Relaxed structures: Pn-3m Cu2O(111) on P63/mmc MoSe2(0001)

1 cell of Cu2O(111) on 3 of MoSe2(0001), with [1-10] along [1-100]; the film is strained by −4.4% and −4.4% in the plane and +7.4% along its normal. The learned potential PET-MAD placed the film on the substrate, for up to three pairs of terminations. DFT then relaxed up to 6 Å on each side of the interface, with the rest of the substrate held and the rest of the film rigid, and the same atoms of each slab alone.

The strained slab of Pn-3m Cu2O(111) alone (36 Cu and 18 O atoms), relaxed in r2SCAN+rVV10:
54
Lattice="0 5.733 0 -4.9649 -2.8665 0 0 0 35.84" pbc="T T F"
O -4.146 2.422 6.64
Cu -0.009 3.905 7.442
Cu -0.035 0.912 7.468
Cu -2.543 2.497 7.457
Cu -2.146 -0.67 7.558
O -0.843 2.424 8.15
O -2.765 -0.24 9.292
Cu -1.01 2.552 10.005
Cu -3.539 -1.683 10.095
Cu -1.127 -0.259 10.115
Cu -3.559 1.196 10.07
O -4.407 2.62 10.83
O -1.083 2.616 11.858
Cu -4.39 -0.253 12.655
Cu -1.909 1.182 12.658
Cu -4.393 2.614 12.659
Cu -1.908 4.049 12.657
O -2.736 -0.251 13.441
O -4.391 2.615 14.504
Cu -2.737 -0.253 15.287
Cu -0.253 1.183 15.285
Cu -2.735 2.614 15.283
Cu -0.254 4.048 15.286
O -1.081 2.615 16.069
O -2.736 -0.252 17.133
Cu -3.564 -1.685 17.915
Cu -1.08 -0.253 17.912
Cu -3.563 1.183 17.913
Cu -1.083 2.614 17.915
O -4.391 2.615 18.697
O -1.081 2.615 19.761
Cu -4.39 -0.253 20.54
Cu -1.909 1.182 20.543
Cu -4.393 2.614 20.544
Cu -1.908 4.049 20.542
O -2.736 -0.251 21.326
O -4.391 2.615 22.39
Cu -2.737 -0.253 23.172
Cu -0.253 1.183 23.17
Cu -2.735 2.614 23.168
Cu -0.254 4.048 23.171
O -1.081 2.615 23.954
O -2.74 -0.253 24.991
Cu -3.575 -1.698 25.733
Cu -1.07 -0.258 25.727
Cu -3.574 1.192 25.734
Cu -1.083 2.605 25.807
O -4.396 2.615 26.515
O -1.092 2.602 27.661
Cu -4.352 -0.264 28.362
Cu -1.945 1.127 28.366
Cu -4.399 2.583 28.405
Cu -1.94 4.082 28.361
O -2.748 -0.265 29.186
